Relaxed structures from a DFT study of Al on Hf's site in a stack of amorphous HfO2 between Ti3AlC(001) electrodes

They can include metastable forms and reference structures, such as a clean host or a free molecule. Learned potentials proposed many of the starting structures, and made any amorphous part.

A periodic cell (Al25C16Hf62O126Ti56, net moment 1 μB), relaxed in r2SCAN:
285
Lattice="11.7866 0 0 0 11.7866 0 0.6227 -0.4848 26.7096" pbc="T T T"
Al 10.191 2.452 0.028
Ti 1.799 8.128 0.009
Al 4.344 2.142 0.066
Al 1.632 10.875 0.064
Al 7.386 5.16 0.237
Al 4.537 7.996 0.192
Ti 0.053 6.665 1.814
Ti 8.93 9.604 1.767
Ti 5.936 0.715 1.941
Ti 8.928 0.817 1.923
Ti 2.97 3.678 1.888
Ti 11.829 3.703 1.934
Ti 8.968 6.717 1.935
C 1.526 2.197 1.996
C 7.396 2.22 2.048
C 4.472 5.133 2.045
C 10.359 5.191 1.963
Ti 2.964 6.557 2.04
C 7.454 8.115 1.963
Ti 0.082 9.593 1.974
Ti 5.992 9.586 1.996
C 4.468 11.015 1.994
C 10.375 11.069 1.986
Ti 2.982 0.686 2.065
Ti 5.903 3.637 2.136
Ti 8.864 3.727 2.122
C 1.537 8.09 2.08
Ti 0.073 0.724 2.2
Ti 5.978 6.615 2.205
Ti 3.057 9.505 2.201
Ti 7.394 2.072 4.13
Al 4.47 2.169 4.114
Al 10.35 2.232 4.098
Ti 1.581 2.329 4.076
Ti 4.336 5.041 4.125
Al 1.511 5.127 4.102
Al 7.457 5.131 4.101
Ti 10.51 5.239 4.065
Ti 1.434 7.938 4.127
Al 4.496 8.072 4.105
Al 10.387 8.124 4.051
Ti 7.532 8.257 4.052
Al 1.523 11.023 4.112
Ti 10.232 11.007 4.081
Ti 4.617 11.084 4.106
Al 7.433 11.063 4.09
Ti 5.963 6.605 5.978
Ti 3.043 9.526 6.039
Ti 3.004 0.715 6.138
Ti 11.781 0.792 6.078
C 1.529 2.197 6.112
Ti 8.946 3.634 6.145
C 10.379 5.168 6.134
Ti 8.921 6.652 6.052
C 7.414 8.095 6.126
Ti 11.821 9.562 6.123
C 7.414 2.194 6.215
Ti 5.948 3.642 6.165
C 4.49 5.125 6.218
Ti 2.979 6.552 6.208
C 1.542 8.093 6.201
Ti 5.982 9.596 6.25
C 4.469 11.017 6.206
C 10.361 11.065 6.157
Ti 5.93 0.719 6.336
Ti 3.073 3.591 6.345
Ti 11.881 3.714 6.306
Ti 8.851 9.613 6.297
Ti 8.858 0.713 6.362
Ti 11.87 6.616 6.386
Al 7.443 5.205 7.955
Al 4.556 7.941 7.984
Al 1.488 11.076 7.961
Al 1.681 5.112 8.115
Al 10.297 8.087 8.055
Al 4.425 2.017 8.223
Ti 1.521 2.083 8.168
Al 10.388 2.23 8.208
Ti 10.162 5.211 8.201
Ti 7.422 7.905 8.217
Ti 1.765 8.457 8.222
Ti 7.411 2.424 8.304
Ti 4.833 5.055 8.314
Ti 4.221 10.914 8.328
Ti 10.405 10.908 8.264
Al 7.327 11.094 8.255
O 4.102 1.143 9.941
O 1.622 5.298 9.938
O 10.596 2.544 10.032
Hf 11.91 6.888 9.955
O 6.729 11.183 9.979
O 1.327 2.276 10.089
O 10.643 5.286 10.097
Hf 3.37 6.595 10.209
O 4.22 10.098 10.171
O 10.225 10.753 10.224
O 7.295 2.425 10.303
O 7.409 8.081 10.262
O 4.72 4.967 10.585
O 1.846 8.065 10.566
Hf 6.557 6.128 10.845
Hf 9.332 8.945 10.801
O 1.37 -0.19 10.936
Hf 11.249 0.651 10.865
Hf 12.018 3.918 10.88
Hf 5.949 1.014 11.012
Hf 5.956 9.523 11.11
O 5.005 7.528 11.178
Hf 2.489 9.959 11.173
O 10.93 7.907 11.432
Hf 2.688 1.595 11.466
O 8.232 5.143 11.471
O 9.53 1.264 11.813
Hf 8.597 3.047 11.827
O 0.348 5.818 12.028
O 8.119 10.086 12.044
O 4.521 2.454 12.118
O 2.104 3.605 12.147
O 5.46 11.188 12.217
O 10.498 3.893 12.351
Hf 10.017 5.993 12.457
O 8.714 7.601 12.513
O 7.182 1.155 12.648
O 0.789 1.596 12.611
Hf 4.062 4.372 12.589
O 3.043 6.353 12.554
O 2.999 -0.07 12.725
O 3.712 9.201 12.715
O 11.001 11.367 12.684
O 1.144 9.521 12.818
O 5.688 5.609 13.048
Hf 1.081 7.497 12.974
O 6.21 8.668 12.971
Hf 9.002 -0.183 13.097
O 7.599 3.467 13.491
Hf 4.62 7.504 13.461
Hf 1.046 11.454 13.549
O 11.167 7.076 14.02
Hf 7.925 8.699 13.989
Hf 4.554 10.805 13.984
Hf 1.092 3.065 14.088
O 9.628 9.883 14.252
O 9.234 5.502 14.35
O 3.045 4.004 14.493
O 8.766 1.115 14.623
Hf 6.792 1.802 14.552
O 6.953 10.609 14.596
O 4.868 0.92 14.752
O 1.978 7.582 14.772
O 11.229 2.47 14.866
Hf 7.175 4.953 14.889
O 2.08 1.54 14.998
O 5.579 3.407 14.979
O 6.955 7.138 14.983
O 4.633 8.977 15.146
O 2.665 10.7 15.156
O 0.725 4.918 15.31
O 4.254 6.573 15.347
O 11.936 11.229 15.325
Hf 10.727 5.921 15.654
Hf 3.879 2.524 15.791
Hf 2.561 5.676 15.938
O 8.291 3.448 16.036
Hf 10.644 9.807 15.976
Hf 9.879 1.913 16.136
Hf 2.776 8.879 16.104
O 8.597 8.916 16.32
O 6.867 0.901 16.502
Hf 7.546 10.756 16.534
O 9.542 11.447 16.558
O 6.33 5.29 16.698
Hf 5.767 7.448 16.661
O 11.03 7.749 16.665
Hf 1.641 0.104 16.821
O 3.488 4.321 17.015
O 9.2 5.967 17.026
O 1.18 9.777 17.137
O 10.6 3.633 17.24
O 6.099 9.588 17.264
O 11.513 0.974 17.418
O 2.15 2.104 17.409
O 1.938 7.069 17.374
O 3.673 -0.118 17.55
O 4.929 2.383 17.605
Al 8.844 4.239 17.606
O 3.775 8.783 17.898
O 4.655 6.466 18.008
O 8.977 1.728 18.089
Hf 9.114 7.833 18.05
O 10.413 9.685 18.127
O 7.145 7.324 18.232
Hf 5.165 4.478 18.278
Hf 6.922 1.509 18.414
Hf 12.214 8.339 18.425
Hf 12.157 2.725 18.518
O 7.156 3.562 18.549
Hf 9.934 -0.028 18.633
O 7.841 11.335 18.577
Hf 4.866 10.36 18.689
Hf 3.455 1.528 19.004
O 1.764 0.136 19.081
O 9.058 4.838 19.279
Hf 3.281 7.125 19.342
O 11.973 4.531 19.36
O 10.692 7.247 19.401
O 5.391 0.508 19.485
O 10.925 1.692 19.802
O 3.511 5.206 19.825
O 1.939 2.715 19.893
O 8.488 8.572 19.903
O 1.427 7.49 19.956
O 4.869 3.007 20.068
O 6.104 5.355 20.066
O 6.172 9.57 20.138
O 12.221 9.733 20.05
Hf 6.739 7.407 20.23
O 3.59 9.979 20.305
Hf 10.643 5.405 20.361
Hf 7.657 4.076 20.558
O 9.45 -0.339 20.666
O 7.673 1.924 20.664
O 4.695 7.602 20.724
Hf 1.865 11.008 20.884
O 3.409 0.932 21.085
Hf 9.684 1.592 21.303
O 8.127 6.135 21.33
Hf 8.033 10.038 21.254
Hf 5.34 1.542 21.526
O 9.632 3.705 21.506
Hf 4.546 4.803 21.505
Hf 11.664 8.393 21.528
O 0.814 0.743 21.78
Hf 1.879 2.466 21.864
Hf 4.86 9.475 21.906
O 11.282 6.311 22.035
O 6.172 11.317 22.03
O 6.302 3.493 22.192
O 6.91 8.422 22.203
O 9.814 8.896 22.227
O 3.701 3.166 22.44
O 0.585 3.878 22.589
O 1.426 7.726 22.574
O 0.672 10.105 22.618
O 3.1 5.666 22.659
O 3.236 10.575 22.771
O 5.743 6.034 22.85
O 10.547 1.69 23.087
Hf 7.592 6.646 23.206
O 8.349 10.719 23.217
Hf 1.133 5.84 23.418
O 4.085 8.285 23.379
O 5.102 1.339 23.606
Hf 10.429 3.817 23.572
Hf 12.104 0.234 23.75
O 8.449 4.709 23.685
O 2.17 1.538 23.831
Hf 2.13 9.04 23.908
Hf 6.892 -0.057 24.123
Hf 6.866 3.591 24.234
Hf 9.663 9.3 24.238
Hf 4.194 6.458 24.272
Hf 3.674 0.002 24.549
O 7.683 1.804 24.558
O 4.992 4.439 24.646
O 11.331 5.291 24.624
O 5.322 10.563 24.588
Hf 3.526 3.003 24.653
O 8.409 7.729 24.663
O 11.332 8.248 24.732
O 10.705 10.941 24.663
O 2.237 7.106 24.809
O 2.224 4.53 24.867
O 1.763 10.911 24.909
O 10.287 3.087 25.382
O 11.963 1.049 25.663
Ti 10.915 4.69 26.548
Al 11.197 7.779 26.503
Ti 7.891 7.512 26.574
Ti 5.156 10.305 26.606
Ti 11.12 11.001 26.636
Ti 1.825 1.53 26.662
Ti 7.943 1.841 26.662
Al 2.1 4.614 26.707
Ti 5.361 4.719 26.685
Al 8.06 10.62 26.703

A periodic cell (Al25C16Hf62O126Ti56), relaxed in HSE06:
285
Lattice="11.7866 0 0 0 11.7866 0 0.6227 -0.4848 26.7096" pbc="T T T"
Ti 1.164 1.989 -0.001
Al 1.461 5.088 0.026
Ti 1.786 8.141 0.027
Al 7.431 11.096 0.024
Al 4.347 2.16 0.087
Al 10.2 2.441 0.054
Al 1.631 10.851 0.079
Al 4.519 7.997 0.233
Al 7.378 5.15 0.259
Ti 0.042 6.659 1.818
Ti 8.925 9.599 1.764
Ti 5.922 0.712 1.929
Ti 8.93 0.822 1.936
Ti 2.957 3.679 1.88
Ti 11.817 3.69 1.947
Ti 8.969 6.716 1.944
C 1.518 2.196 2.018
C 4.468 5.127 2.049
C 10.346 5.183 1.964
C 7.451 8.108 1.972
Ti 0.079 9.583 1.987
Ti 5.984 9.586 2.009
C 4.457 11.009 2.012
C 10.369 11.06 1.99
Ti 2.98 0.694 2.087
C 7.39 2.215 2.069
Ti 5.906 3.638 2.149
Ti 8.862 3.718 2.128
Ti 2.957 6.552 2.061
C 1.53 8.075 2.088
Ti 0.079 0.704 2.219
Ti 5.974 6.615 2.225
Ti 3.037 9.509 2.229
Al 10.386 8.121 4.046
Ti 7.537 8.27 4.041
Ti 7.374 2.059 4.132
Al 4.473 2.171 4.112
Al 10.349 2.224 4.095
Ti 1.601 2.329 4.079
Ti 4.323 5.03 4.111
Al 1.502 5.117 4.094
Al 7.457 5.122 4.094
Ti 10.516 5.25 4.055
Ti 1.417 7.922 4.123
Al 4.494 8.073 4.096
Al 1.513 11.028 4.113
Ti 10.228 10.991 4.079
Ti 4.632 11.109 4.101
Al 7.433 11.064 4.084
Ti 5.96 6.607 5.94
Ti 8.92 6.654 6.02
Ti 3.044 9.532 6.003
Ti 3.014 0.727 6.133
Ti 11.784 0.795 6.072
C 1.532 2.198 6.098
Ti 8.949 3.629 6.126
C 10.377 5.173 6.108
C 7.409 8.1 6.096
Ti 11.82 9.565 6.118
C 10.362 11.067 6.136
C 7.414 2.194 6.203
Ti 5.943 3.64 6.153
C 4.486 5.127 6.184
Ti 2.972 6.553 6.17
C 1.541 8.101 6.18
Ti 5.987 9.609 6.222
C 4.467 11.019 6.185
Ti 5.937 0.718 6.343
Ti 3.075 3.593 6.343
Ti 11.876 3.712 6.295
Ti 8.85 9.617 6.291
Ti 8.863 0.718 6.354
Ti 11.874 6.612 6.379
Al 7.445 5.218 7.902
Al 4.558 7.941 7.938
Al 1.5 11.084 7.941
Al 10.282 8.083 8.023
Ti 1.525 2.111 8.142
Al 1.694 5.131 8.089
Al 4.426 2.018 8.204
Al 10.409 2.228 8.189
Ti 10.166 5.221 8.16
Ti 7.405 7.91 8.166
Ti 1.785 8.469 8.183
Ti 10.41 10.91 8.226
Al 7.331 11.09 8.241
Ti 7.425 2.429 8.276
Ti 4.835 5.071 8.265
Ti 4.232 10.896 8.287
O 4.131 1.168 9.935
O 1.636 5.334 9.91
Hf 11.904 6.906 9.929
O 1.447 2.4 10.033
O 10.668 2.479 10.024
O 10.663 5.277 10.026
O 6.734 11.173 9.969
O 4.218 10.11 10.135
Hf 3.391 6.626 10.178
O 7.406 8.118 10.216
O 10.236 10.748 10.183
O 7.316 2.422 10.268
O 1.846 8.085 10.502
O 4.747 4.996 10.568
Hf 6.587 6.148 10.726
O 1.365 -0.157 10.845
Hf 12.022 3.937 10.844
Hf 9.321 8.954 10.795
Hf 11.215 0.617 10.897
Hf 5.962 1.015 10.98
Hf 5.936 9.536 11.108
Hf 2.469 9.975 11.118
O 5.047 7.508 11.187
Hf 2.68 1.621 11.436
O 10.924 7.913 11.422
O 8.188 5.139 11.463
O 9.511 1.254 11.848
Hf 8.572 3.037 11.838
O 0.332 5.84 11.975
O 8.17 10.111 12.041
O 4.484 2.489 12.104
O 2.058 3.634 12.171
O 5.464 11.219 12.202
O 10.454 3.922 12.285
Hf 4.015 4.413 12.539
Hf 10.011 6.001 12.476
O 3.041 6.388 12.546
O 8.705 7.601 12.482
O 7.177 1.209 12.635
O 0.816 1.577 12.575
O 3.748 9.217 12.637
O 2.961 -0.081 12.684
O 10.995 11.371 12.711
O 1.16 9.522 12.78
Hf 1.057 7.49 12.975
O 6.234 8.701 12.965
Hf 8.986 -0.171 13.19
O 5.625 5.576 13.18
O 7.598 3.486 13.52
Hf 4.652 7.539 13.467
Hf 1.035 11.446 13.562
Hf 4.456 10.849 13.924
O 11.178 7.002 14.033
Hf 7.953 8.705 13.978
Hf 1.099 3.065 14.081
O 9.699 9.817 14.216
O 9.196 5.533 14.363
O 3.12 4.001 14.485
O 7.186 10.681 14.523
Hf 6.784 1.804 14.555
O 4.857 0.933 14.729
O 8.764 1.207 14.688
O 11.181 2.49 14.714
Hf 7.103 5.002 14.799
O 2.003 7.61 14.751
O 2.07 1.543 15.002
O 6.899 7.183 14.985
O 5.65 3.403 15.125
O 4.646 9.066 15.082
O 2.656 10.704 15.135
O 0.794 4.95 15.19
O 4.273 6.671 15.413
O 11.971 11.165 15.351
Hf 10.711 5.816 15.709
Hf 3.875 2.526 15.816
Hf 2.582 5.686 15.89
Hf 10.647 9.758 15.958
O 8.39 3.614 16.121
Hf 2.834 8.868 16.094
Hf 9.908 2.176 16.175
O 8.619 8.917 16.316
O 6.825 0.91 16.505
Hf 7.605 10.804 16.505
O 9.581 11.401 16.543
Hf 5.792 7.515 16.731
O 11.088 7.715 16.672
Hf 1.642 0.083 16.835
O 6.567 5.311 16.803
O 3.472 4.327 17.009
O 11.016 3.728 17.062
O 9.206 6.084 17.053
O 6.157 9.619 17.224
O 1.298 9.758 17.189
O 11.534 1 17.399
O 2.202 2.062 17.408
O 2.006 7.073 17.357
O 3.691 -0.183 17.582
Al 8.147 4.682 17.569
O 4.883 2.366 17.651
O 3.943 8.707 17.846
O 4.725 6.398 18.017
O 8.994 1.731 18.052
Hf 9.152 7.899 18.084
O 10.461 9.673 18.123
O 7.166 7.376 18.282
Hf 6.947 1.49 18.414
Hf 5.042 4.414 18.4
Hf 0.47 8.325 18.418
Hf 12.18 2.751 18.492
O 7.858 11.35 18.537
Hf 9.959 -0.004 18.581
O 7.025 3.545 18.607
Hf 4.932 10.355 18.691
Hf 3.449 1.47 19.022
O 1.764 0.117 19.094
O 8.882 4.93 19.222
Hf 3.335 7.125 19.308
O 10.726 7.266 19.424
O 5.414 0.504 19.507
O 11.868 4.452 19.502
O 10.921 1.67 19.769
O 3.532 5.197 19.832
O 1.973 2.712 19.887
O 1.495 7.485 19.928
O 8.525 8.551 19.967
O 4.824 3.001 20.117
O 6.091 5.344 20.134
O 12.243 9.698 20.068
O 6.217 9.569 20.166
Hf 10.512 5.414 20.35
Hf 6.769 7.386 20.284
O 3.616 9.973 20.275
O 9.428 -0.343 20.64
Hf 7.629 4.049 20.606
O 7.674 1.916 20.66
O 4.721 7.609 20.712
Hf 1.87 10.979 20.895
O 3.406 0.91 21.106
Hf 9.693 1.576 21.267
Hf 8.072 10.014 21.311
O 8.131 6.105 21.4
O 9.595 3.699 21.476
Hf 11.651 8.357 21.522
Hf 5.322 1.516 21.555
Hf 4.531 4.781 21.559
O 0.812 0.721 21.783
Hf 1.865 2.453 21.858
Hf 4.87 9.456 21.896
O 11.257 6.275 22.009
O 6.164 11.297 22.077
O 6.275 3.459 22.221
O 6.913 8.389 22.232
O 9.834 8.908 22.266
O 3.67 3.153 22.477
O 0.581 3.847 22.644
O 1.386 7.701 22.602
O 0.687 10.089 22.622
O 3.081 5.657 22.685
O 3.253 10.553 22.764
O 5.718 6.014 22.876
O 10.53 1.68 23.066
Hf 7.566 6.601 23.276
O 8.348 10.702 23.261
Hf 1.101 5.819 23.443
O 4.082 8.27 23.377
O 5.116 1.328 23.634
Hf 10.414 3.785 23.581
O 8.409 4.648 23.707
Hf 12.11 0.214 23.758
O 2.172 1.514 23.819
Hf 2.143 9.028 23.904
Hf 6.889 -0.074 24.167
Hf 6.82 3.545 24.28
Hf 4.172 6.449 24.295
Hf 9.663 9.28 24.285
Hf 3.663 0 24.556
O 7.674 1.779 24.622
O 11.292 5.273 24.634
Hf 3.465 3.011 24.706
O 4.954 4.429 24.672
O 8.375 7.727 24.701
O 5.306 10.58 24.659
O 10.725 10.912 24.698
O 2.229 7.114 24.829
O 11.286 8.197 24.773
O 2.195 4.554 24.896
O 1.772 10.901 24.887
O 10.302 3.071 25.395
O 11.966 1.028 25.674
Al 11.176 7.741 26.535
Ti 10.907 4.664 26.563
Ti 7.873 7.496 26.605
Ti 5.124 10.29 26.646
Ti 7.969 1.826 26.705
Ti 5.357 4.742 26.705
Ti 11.12 11.001 26.661
